Relaxed structures: amorphous La0.6Zr0.4O1.24N0.31 on 4H-SiC

The learned potential PET-MAD made the insulator by melting and quenching. DFT then relaxed each cell, the stacks only partly.

A periodic stack with two interfaces, and hydrogen caps where the channel is cut (C120H24La21N13O52Si120Zr14), relaxed in r2SCAN:
364
Lattice="9.2284 5.328 0 -9.2284 5.328 0 0 0 45.5621" pbc="T T T"
Si -3.083 5.246 0.024
Si -1.614 7.983 0.017
Si -6.124 5.326 0.053
Si -0.029 10.6 0.068
Si 4.594 2.666 0.461
C -0.014 1.747 0.588
C -1.529 4.4 0.572
C 1.51 4.417 0.613
C -0.027 7.105 0.551
C 3.051 7.066 0.575
C 6.145 7.092 0.555
C 1.552 9.757 0.626
C 3.043 1.778 0.653
C -4.621 4.413 0.668
C 4.593 4.445 0.652
C -3.113 7.047 0.673
C -1.572 9.739 0.673
Si -3.067 1.78 2.465
Si -0.011 1.781 2.485
Si -4.612 4.425 2.526
Si -1.533 4.421 2.47
Si 1.524 4.44 2.489
Si 7.688 4.439 2.526
Si 0.002 7.104 2.47
Si 3.066 7.095 2.479
Si 1.544 9.758 2.508
Si 3.061 1.775 2.573
Si 4.609 4.454 2.56
Si -3.074 7.088 2.576
C -1.538 0.888 3.142
C 1.538 0.888 3.142
C -6.152 3.552 3.142
C -3.076 3.552 3.142
C 0 3.552 3.142
C 3.076 3.552 3.142
C 6.152 3.552 3.142
C -4.614 6.216 3.142
C -1.538 6.216 3.142
C 1.538 6.216 3.142
C 4.614 6.216 3.142
C 0 8.88 3.142
Si -1.538 0.888 5.036
Si 1.538 0.888 5.036
Si -6.152 3.552 5.036
Si -3.076 3.552 5.036
Si 0 3.552 5.036
Si 3.076 3.552 5.036
Si 6.152 3.552 5.036
Si -4.614 6.216 5.036
Si -1.538 6.216 5.036
Si 1.538 6.216 5.036
Si 4.614 6.216 5.036
Si 0 8.88 5.036
C -3.076 1.776 5.666
C 0 1.776 5.666
C 3.076 1.776 5.666
C -7.69 4.44 5.666
C -4.614 4.44 5.666
C -1.538 4.44 5.666
C 1.538 4.44 5.666
C 4.614 4.44 5.666
C 7.69 4.44 5.666
C -3.076 7.104 5.666
C 0 7.104 5.666
C 3.076 7.104 5.666
Si -3.076 1.776 7.554
Si 0 1.776 7.554
Si 3.076 1.776 7.554
Si -7.69 4.44 7.554
Si -4.614 4.44 7.554
Si -1.538 4.44 7.554
Si 1.538 4.44 7.554
Si 4.614 4.44 7.554
Si 7.69 4.44 7.554
Si -3.076 7.104 7.554
Si 0 7.104 7.554
Si 3.076 7.104 7.554
C 0 0 8.178
C -4.614 2.664 8.178
C -1.538 2.664 8.178
C 1.538 2.664 8.178
C 4.614 2.664 8.178
C -6.152 5.328 8.178
C -3.076 5.328 8.178
C 0 5.328 8.178
C 3.076 5.328 8.178
C 6.152 5.328 8.178
C -1.538 7.992 8.178
C 1.538 7.992 8.178
Si 0 0 10.071
Si -4.614 2.664 10.071
Si -1.538 2.664 10.071
Si 1.538 2.664 10.071
Si 4.614 2.664 10.071
Si -6.152 5.328 10.071
Si -3.076 5.328 10.071
Si 0 5.328 10.071
Si 3.076 5.328 10.071
Si 6.152 5.328 10.071
Si -1.538 7.992 10.071
Si 1.538 7.992 10.071
C -3.076 1.776 10.702
C 0 1.776 10.702
C 3.076 1.776 10.702
C -7.69 4.44 10.702
C -4.614 4.44 10.702
C -1.538 4.44 10.702
C 1.538 4.44 10.702
C 4.614 4.44 10.702
C 7.69 4.44 10.702
C -3.076 7.104 10.702
C 0 7.104 10.702
C 3.076 7.104 10.702
H -3.076 1.776 11.772
H 0 1.776 11.772
H 3.076 1.776 11.772
H -7.69 4.44 11.772
H -4.614 4.44 11.772
H -1.538 4.44 11.772
H 1.538 4.44 11.772
H 4.614 4.44 11.772
H 7.69 4.44 11.772
H -3.076 7.104 11.772
H 0 7.104 11.772
H 3.076 7.104 11.772
H -3.076 1.776 15.632
H 0 1.776 15.632
H 3.076 1.776 15.632
H -7.69 4.44 15.632
H -4.614 4.44 15.632
H -1.538 4.44 15.632
H 1.538 4.44 15.632
H 4.614 4.44 15.632
H 7.69 4.44 15.632
H -3.076 7.104 15.632
H 0 7.104 15.632
H 3.076 7.104 15.632
C -3.076 1.776 16.702
C 0 1.776 16.702
C 3.076 1.776 16.702
C -7.69 4.44 16.702
C -4.614 4.44 16.702
C -1.538 4.44 16.702
C 1.538 4.44 16.702
C 4.614 4.44 16.702
C 7.69 4.44 16.702
C -3.076 7.104 16.702
C 0 7.104 16.702
C 3.076 7.104 16.702
Si 0 0 17.333
Si -4.614 2.664 17.333
Si -1.538 2.664 17.333
Si 1.538 2.664 17.333
Si 4.614 2.664 17.333
Si -6.152 5.328 17.333
Si -3.076 5.328 17.333
Si 0 5.328 17.333
Si 3.076 5.328 17.333
Si 6.152 5.328 17.333
Si -1.538 7.992 17.333
Si 1.538 7.992 17.333
C 0 0 19.227
C -4.614 2.664 19.227
C -1.538 2.664 19.227
C 1.538 2.664 19.227
C 4.614 2.664 19.227
C -6.152 5.328 19.227
C -3.076 5.328 19.227
C 0 5.328 19.227
C 3.076 5.328 19.227
C 6.152 5.328 19.227
C -1.538 7.992 19.227
C 1.538 7.992 19.227
Si -3.076 1.776 19.85
Si 0 1.776 19.85
Si 3.076 1.776 19.85
Si -7.69 4.44 19.85
Si -4.614 4.44 19.85
Si -1.538 4.44 19.85
Si 1.538 4.44 19.85
Si 4.614 4.44 19.85
Si 7.69 4.44 19.85
Si -3.076 7.104 19.85
Si 0 7.104 19.85
Si 3.076 7.104 19.85
C -3.076 1.776 21.738
C 0 1.776 21.738
C 3.076 1.776 21.738
C -7.69 4.44 21.738
C -4.614 4.44 21.738
C -1.538 4.44 21.738
C 1.538 4.44 21.738
C 4.614 4.44 21.738
C 7.69 4.44 21.738
C -3.076 7.104 21.738
C 0 7.104 21.738
C 3.076 7.104 21.738
Si -1.538 0.888 22.369
Si 1.538 0.888 22.369
Si -6.152 3.552 22.369
Si -3.076 3.552 22.369
Si 0 3.552 22.369
Si 3.076 3.552 22.369
Si 6.152 3.552 22.369
Si -4.614 6.216 22.369
Si -1.538 6.216 22.369
Si 1.538 6.216 22.369
Si 4.614 6.216 22.369
Si 0 8.88 22.369
C -1.538 0.888 24.262
C 1.538 0.888 24.262
C -6.152 3.552 24.262
C -3.076 3.552 24.262
C 0 3.552 24.262
C 3.076 3.552 24.262
C 6.152 3.552 24.262
C -4.614 6.216 24.262
C -1.538 6.216 24.262
C 1.538 6.216 24.262
C 4.614 6.216 24.262
C 0 8.88 24.262
Si -3.063 1.788 24.794
Si 4.612 4.422 24.798
Si 3.063 7.112 24.803
Si 0.012 1.777 24.919
Si -4.616 4.423 24.938
Si -1.528 4.447 24.922
Si -7.694 4.454 24.93
Si 1.56 4.454 24.919
Si 7.67 4.455 24.921
Si -6.133 7.1 24.941
Si -3.074 7.102 24.926
Si -0.001 7.099 24.909
C -3.021 1.836 26.605
C 4.619 4.404 26.602
C 3.031 7.148 26.618
C 0.041 1.809 26.829
C -1.499 4.457 26.834
C -3.05 7.108 26.822
C 0.016 7.115 26.802
C -4.61 4.381 26.923
C -7.706 4.477 26.853
C 1.623 4.492 26.871
C 7.626 4.504 26.888
C -6.077 7.104 26.854
Si 5.949 5.471 27.22
Si 3.281 5.443 27.258
Si 4.612 7.789 27.279
Si -1.539 2.66 27.37
Si 1.632 2.688 27.443
Si -1.515 8.006 27.44
Si 1.56 8.006 27.365
Si -0.027 0.046 27.517
Si 4.702 2.758 27.522
Si -3.053 5.335 27.474
Si 0.053 5.345 27.506
Si -6.142 5.332 27.555
N 4.629 6.275 28.491
O -1.781 2.455 28.983
O 1.806 7.887 28.978
O 1.73 2.725 29.062
O -3.048 5.32 29.107
O -1.381 8.066 29.064
N 4.887 3.176 29.174
O -6.175 5.334 29.211
O 0.153 5.324 29.159
O 9.089 5.369 29.17
La 6.707 4.656 30.092
La -3.515 3.342 30.402
La 2.183 6.02 30.408
La 0.012 2.727 30.585
La -1.648 6.444 30.727
La -5.671 7.376 30.66
La 1.377 9.512 30.663
N -1.689 4.103 31.503
O 2.051 4.047 31.61
O 3.679 8.376 31.6
O 1.291 1.025 31.685
O 0.7 7.186 31.65
O 6.36 6.178 31.883
O -3.808 6.496 31.969
O -1.619 8.911 31.962
O 4.792 3.828 33.175
O 1.852 9.512 33.322
Zr 6.601 4.907 33.441
Zr -5.557 3.469 33.523
Zr 1.24 0.936 33.741
La -1.404 4.124 33.816
La 2.447 4.207 33.812
Zr -4.152 7.167 33.832
La -0.04 8.072 33.78
N 3.081 1.885 34.019
O 8.578 5.246 34.054
O -4.028 4.692 34.322
N 0.396 2.694 34.409
O 3.249 7.12 34.401
O -0.011 5.85 34.597
O -2.345 8.241 34.618
N 6.134 5.586 35.463
O -7.729 5.47 35.966
O -1.838 3.97 36.128
O -4.14 7.003 36.054
La -1.067 1.276 36.173
Zr 6.059 3.716 36.472
Zr -3.48 5.06 36.544
La 4.18 6.654 36.567
La 2.622 2.159 36.702
O 3.965 4.183 36.652
La -0.144 5.535 36.956
O -4.632 3.638 37.144
O -0.982 9.641 37.093
O 1.207 7.459 37.278
Zr 1.101 9.486 37.463
O 0.953 3.778 37.874
N -2.499 5.729 38.294
O -2.112 1.496 38.41
N 6.114 3.763 38.583
O 0.446 0.529 38.743
O 3.778 6.471 38.808
O -6.035 7.116 38.845
N -6.77 4.051 39.014
Zr 7.696 5.033 39.231
La 3.793 4.047 39.396
La -0.496 2.913 39.62
La -4.334 3.687 39.561
Zr -2.574 7.311 39.677
La 1.93 7.157 39.898
O -0.775 8.287 39.914
Zr -7.048 5.757 40.117
O -4.114 8.158 40.893
O -2.525 3.376 41.059
O 2.629 5.138 41.1
O 1.23 2.227 41.21
O -0.049 4.604 41.205
N 7.828 5.787 41.221
O -5.259 5.341 41.263
O 3.701 7.902 41.309
O -2.257 6.414 41.574
N -7.905 4.694 41.755
La 5.732 6.739 42.359
La -0.498 8.554 42.383
Zr 0.023 1.183 42.549
Zr -1.624 4.613 42.518
Zr 1.546 4.324 42.584
Zr -6.22 3.952 42.653
La -4.193 7.055 42.784
N -1.461 2.561 43.608
N 0.041 5.265 43.725
O 1.567 8.138 43.844
O 1.551 2.579 43.876
O -4.74 2.797 43.918
O 3.015 5.063 43.889
O 6.027 5.177 43.941
O -3.071 5.269 43.949
O -5.947 5.505 44.004
O -1.969 7.949 43.999
O -0.133 10.453 44.018
Si -1.531 2.62 45.355
Si -0.008 5.313 45.436
Si 1.501 2.653 45.526
Si 3.03 5.277 45.498
Si 6.146 5.296 45.534
Si 1.53 7.989 45.486
Si 4.584 7.981 45.538
